Relaxed structures from a DFT study of C (Fd-3m); in compression along [111]

They can include metastable forms, forms that only their symmetry keeps from distorting, and reference structures, such as a clean host or a free molecule. Many lattices were held, and may come from another functional.

The crystal (C), relaxed in r2SCAN with its compressive strain held at 0.8% and its other strains free:
{"group": "R-3m", "cell": {"a": 2.517, "c": 6.114}, "sites": [["C", "6c", 0, 0, 0.1251]]}

The crystal (C), relaxed in r2SCAN with its compressive strain held at 2% and its other strains free:
{"group": "R-3m", "cell": {"a": 2.519, "c": 6.04}, "sites": [["C", "6c", 0, 0, 0.1252]]}

The crystal (C), relaxed in r2SCAN with its compressive strain held at 4% and its other strains free:
{"group": "R-3m", "cell": {"a": 2.522, "c": 5.917}, "sites": [["C", "6c", 0, 0, 0.1256]]}

The crystal (C), relaxed in r2SCAN with its compressive strain held at 6% and its other strains free:
{"group": "R-3m", "cell": {"a": 2.525, "c": 5.794}, "sites": [["C", "6c", 0, 0, 0.1262]]}

The crystal (C), relaxed in r2SCAN with its compressive strain held at 8% and its other strains free:
{"group": "R-3m", "cell": {"a": 2.53, "c": 5.67}, "sites": [["C", "6c", 0, 0, 0.127]]}

The crystal (C), relaxed in r2SCAN with its compressive strain held at 10% and its other strains free:
{"group": "R-3m", "cell": {"a": 2.535, "c": 5.547}, "sites": [["C", "6c", 0, 0, 0.3721]]}

The crystal (C), relaxed in r2SCAN with its compressive strain held at 12% and its other strains free:
{"group": "R-3m", "cell": {"a": 2.541, "c": 5.424}, "sites": [["C", "6c", 0, 0, 0.1289]]}

The crystal (C), relaxed in r2SCAN with its compressive strain held at 14% and its other strains free:
{"group": "R-3m", "cell": {"a": 2.548, "c": 5.301}, "sites": [["C", "6c", 0, 0, 0.1302]]}

The crystal (C), relaxed in r2SCAN with its compressive strain held at 16% and its other strains free:
{"group": "R-3m", "cell": {"a": 2.557, "c": 5.177}, "sites": [["C", "6c", 0, 0, 0.1316]]}

The crystal (C), relaxed in r2SCAN with its compressive strain held at 18% and its other strains free:
{"group": "R-3m", "cell": {"a": 2.567, "c": 5.054}, "sites": [["C", "6c", 0, 0, 0.1332]]}

The crystal (C), relaxed in r2SCAN with its compressive strain held at 20% and its other strains free:
{"group": "R-3m", "cell": {"a": 2.58, "c": 4.931}, "sites": [["C", "6c", 0, 0, 0.1349]]}

The crystal (C), relaxed in r2SCAN with its compressive strain held at 22% and its other strains free:
{"group": "R-3m", "cell": {"a": 2.596, "c": 4.807}, "sites": [["C", "6c", 0, 0, 0.1369]]}

The crystal (C), relaxed in r2SCAN with its compressive strain held at 24% and its other strains free:
{"group": "R-3m", "cell": {"a": 2.616, "c": 4.684}, "sites": [["C", "6c", 0, 0, 0.139]]}

The crystal (C), relaxed in r2SCAN with its compressive strain held at 26% and its other strains free:
{"group": "R-3m", "cell": {"a": 2.644, "c": 4.561}, "sites": [["C", "6c", 0, 0, 0.3585]]}

The crystal (C), relaxed in r2SCAN with its compressive strain held at 30% and its other strains free:
{"group": "R-3m", "cell": {"a": 2.811, "c": 4.314}, "sites": [["C", "6c", 0, 0, 0.1489]]}

The crystal (C), relaxed in r2SCAN with its compressive strain held at 29% and its other strains free:
{"group": "R-3m", "cell": {"a": 2.742, "c": 4.376}, "sites": [["C", "6c", 0, 0, 0.1464]]}

The crystal (C), relaxed in r2SCAN with its compressive strain held at 28.5% and its other strains free:
{"group": "R-3m", "cell": {"a": 2.722, "c": 4.407}, "sites": [["C", "6c", 0, 0, 0.1455]]}

The crystal (C), relaxed in r2SCAN with its compressive strain held at 28% and its other strains free:
{"group": "R-3m", "cell": {"a": 2.705, "c": 4.438}, "sites": [["C", "6c", 0, 0, 0.3553]]}

The crystal (C), relaxed in r2SCAN with its compressive strain held at 27.17% and its other strains free:
{"group": "R-3m", "cell": {"a": 2.678, "c": 4.489}, "sites": [["C", "6c", 0, 0, 0.1433]]}

The crystal (C), relaxed in r2SCAN with its compressive strain held at 27.66% and its other strains free:
{"group": "R-3m", "cell": {"a": 2.694, "c": 4.459}, "sites": [["C", "6c", 0, 0, 0.356]]}

The crystal (C), relaxed in PBEsol with its compressive strain held at 0.8% and its other strains free:
{"group": "R-3m", "cell": {"a": 2.514, "c": 6.107}, "sites": [["C", "6c", 0, 0, 0.1251]]}

The crystal (C), relaxed in PBEsol with its compressive strain held at 2% and its other strains free:
{"group": "R-3m", "cell": {"a": 2.516, "c": 6.033}, "sites": [["C", "6c", 0, 0, 0.1253]]}

The crystal (C), relaxed in PBEsol with its compressive strain held at 4% and its other strains free:
{"group": "R-3m", "cell": {"a": 2.52, "c": 5.91}, "sites": [["C", "6c", 0, 0, 0.1258]]}

The crystal (C), relaxed in PBEsol with its compressive strain held at 6% and its other strains free:
{"group": "R-3m", "cell": {"a": 2.524, "c": 5.787}, "sites": [["C", "6c", 0, 0, 0.1265]]}

The crystal (C), relaxed in PBEsol with its compressive strain held at 8% and its other strains free:
{"group": "R-3m", "cell": {"a": 2.528, "c": 5.664}, "sites": [["C", "6c", 0, 0, 0.1273]]}

The crystal (C), relaxed in PBEsol with its compressive strain held at 10% and its other strains free:
{"group": "R-3m", "cell": {"a": 2.534, "c": 5.541}, "sites": [["C", "6c", 0, 0, 0.1283]]}

The crystal (C), relaxed in PBEsol with its compressive strain held at 12% and its other strains free:
{"group": "R-3m", "cell": {"a": 2.541, "c": 5.418}, "sites": [["C", "6c", 0, 0, 0.3705]]}

The crystal (C), relaxed in PBEsol with its compressive strain held at 14% and its other strains free:
{"group": "R-3m", "cell": {"a": 2.548, "c": 5.294}, "sites": [["C", "6c", 0, 0, 0.1308]]}

The crystal (C), relaxed in PBEsol with its compressive strain held at 16% and its other strains free:
{"group": "R-3m", "cell": {"a": 2.557, "c": 5.171}, "sites": [["C", "6c", 0, 0, 0.1323]]}

The crystal (C), relaxed in PBEsol with its compressive strain held at 18% and its other strains free:
{"group": "R-3m", "cell": {"a": 2.568, "c": 5.048}, "sites": [["C", "6c", 0, 0, 0.366]]}

The crystal (C), relaxed in PBEsol with its compressive strain held at 20% and its other strains free:
{"group": "R-3m", "cell": {"a": 2.58, "c": 4.925}, "sites": [["C", "6c", 0, 0, 0.3642]]}

The crystal (C), relaxed in PBEsol with its compressive strain held at 22% and its other strains free:
{"group": "R-3m", "cell": {"a": 2.596, "c": 4.802}, "sites": [["C", "6c", 0, 0, 0.1379]]}

The crystal (C), relaxed in PBEsol with its compressive strain held at 24% and its other strains free:
{"group": "R-3m", "cell": {"a": 2.617, "c": 4.679}, "sites": [["C", "6c", 0, 0, 0.1401]]}

The crystal (C), relaxed in PBEsol with its compressive strain held at 26% and its other strains free:
{"group": "R-3m", "cell": {"a": 2.644, "c": 4.556}, "sites": [["C", "6c", 0, 0, 0.1427]]}

The crystal (C), relaxed in PBEsol with its compressive strain held at 30% and its other strains free:
{"group": "R-3m", "cell": {"a": 2.818, "c": 4.309}, "sites": [["C", "6c", 0, 0, 0.151]]}

The crystal (C), relaxed in PBEsol with its compressive strain held at 29% and its other strains free:
{"group": "R-3m", "cell": {"a": 2.746, "c": 4.371}, "sites": [["C", "6c", 0, 0, 0.1482]]}

The crystal (C), relaxed in PBEsol with its compressive strain held at 28.5% and its other strains free:
{"group": "R-3m", "cell": {"a": 2.725, "c": 4.402}, "sites": [["C", "6c", 0, 0, 0.1472]]}

The crystal (C), relaxed in PBEsol with its compressive strain held at 27.28% and its other strains free:
{"group": "R-3m", "cell": {"a": 2.681, "c": 4.477}, "sites": [["C", "6c", 0, 0, 0.3551]]}

The crystal (C), relaxed in PBEsol with its compressive strain held at 28% and its other strains free:
{"group": "R-3m", "cell": {"a": 2.708, "c": 4.433}, "sites": [["C", "6c", 0, 0, 0.3537]]}

The crystal (C), relaxed in PBEsol with its compressive strain held at 26.66% and its other strains free:
{"group": "R-3m", "cell": {"a": 2.664, "c": 4.515}, "sites": [["C", "6c", 0, 0, 0.1438]]}

The crystal (C), relaxed in RPBE with its compressive strain held at 0.8% and its other strains free:
{"group": "R-3m", "cell": {"a": 2.538, "c": 6.165}, "sites": [["C", "6c", 0, 0, 0.1251]]}

The crystal (C), relaxed in RPBE with its compressive strain held at 2% and its other strains free:
{"group": "R-3m", "cell": {"a": 2.54, "c": 6.091}, "sites": [["C", "6c", 0, 0, 0.1252]]}

The crystal (C), relaxed in RPBE with its compressive strain held at 4% and its other strains free:
{"group": "R-3m", "cell": {"a": 2.543, "c": 5.966}, "sites": [["C", "6c", 0, 0, 0.1256]]}

The crystal (C), relaxed in RPBE with its compressive strain held at 6% and its other strains free:
{"group": "R-3m", "cell": {"a": 2.546, "c": 5.842}, "sites": [["C", "6c", 0, 0, 0.3738]]}

The crystal (C), relaxed in RPBE with its compressive strain held at 8% and its other strains free:
{"group": "R-3m", "cell": {"a": 2.551, "c": 5.718}, "sites": [["C", "6c", 0, 0, 0.373]]}

The crystal (C), relaxed in RPBE with its compressive strain held at 10% and its other strains free:
{"group": "R-3m", "cell": {"a": 2.556, "c": 5.593}, "sites": [["C", "6c", 0, 0, 0.128]]}

The crystal (C), relaxed in RPBE with its compressive strain held at 12% and its other strains free:
{"group": "R-3m", "cell": {"a": 2.563, "c": 5.469}, "sites": [["C", "6c", 0, 0, 0.1291]]}

The crystal (C), relaxed in RPBE with its compressive strain held at 14% and its other strains free:
{"group": "R-3m", "cell": {"a": 2.57, "c": 5.345}, "sites": [["C", "6c", 0, 0, 0.1304]]}

The crystal (C), relaxed in RPBE with its compressive strain held at 16% and its other strains free:
{"group": "R-3m", "cell": {"a": 2.579, "c": 5.22}, "sites": [["C", "6c", 0, 0, 0.1318]]}

The crystal (C), relaxed in RPBE with its compressive strain held at 18% and its other strains free:
{"group": "R-3m", "cell": {"a": 2.59, "c": 5.096}, "sites": [["C", "6c", 0, 0, 0.1334]]}

The crystal (C), relaxed in RPBE with its compressive strain held at 20% and its other strains free:
{"group": "R-3m", "cell": {"a": 2.603, "c": 4.972}, "sites": [["C", "6c", 0, 0, 0.1352]]}

The crystal (C), relaxed in RPBE with its compressive strain held at 22% and its other strains free:
{"group": "R-3m", "cell": {"a": 2.619, "c": 4.848}, "sites": [["C", "6c", 0, 0, 0.1373]]}

The crystal (C), relaxed in RPBE with its compressive strain held at 24% and its other strains free:
{"group": "R-3m", "cell": {"a": 2.64, "c": 4.723}, "sites": [["C", "6c", 0, 0, 0.1395]]}

The crystal (C), relaxed in RPBE with its compressive strain held at 26% and its other strains free:
{"group": "R-3m", "cell": {"a": 2.669, "c": 4.599}, "sites": [["C", "6c", 0, 0, 0.358]]}

The crystal (C), relaxed in RPBE with its compressive strain held at 30% and its other strains free:
{"group": "R-3m", "cell": {"a": 2.843, "c": 4.35}, "sites": [["C", "6c", 0, 0, 0.1498]]}

The crystal (C), relaxed in RPBE with its compressive strain held at 29% and its other strains free:
{"group": "R-3m", "cell": {"a": 2.771, "c": 4.413}, "sites": [["C", "6c", 0, 0, 0.3528]]}

The crystal (C), relaxed in RPBE with its compressive strain held at 28.5% and its other strains free:
{"group": "R-3m", "cell": {"a": 2.75, "c": 4.444}, "sites": [["C", "6c", 0, 0, 0.1462]]}

The crystal (C), relaxed in RPBE with its compressive strain held at 27.59% and its other strains free:
{"group": "R-3m", "cell": {"a": 2.716, "c": 4.5}, "sites": [["C", "6c", 0, 0, 0.1446]]}

The crystal (C), relaxed in RPBE with its compressive strain held at 28% and its other strains free:
{"group": "R-3m", "cell": {"a": 2.733, "c": 4.475}, "sites": [["C", "6c", 0, 0, 0.1455]]}

The crystal (C), relaxed in RPBE with its compressive strain held at 27.1% and its other strains free:
{"group": "R-3m", "cell": {"a": 2.702, "c": 4.531}, "sites": [["C", "6c", 0, 0, 0.1437]]}
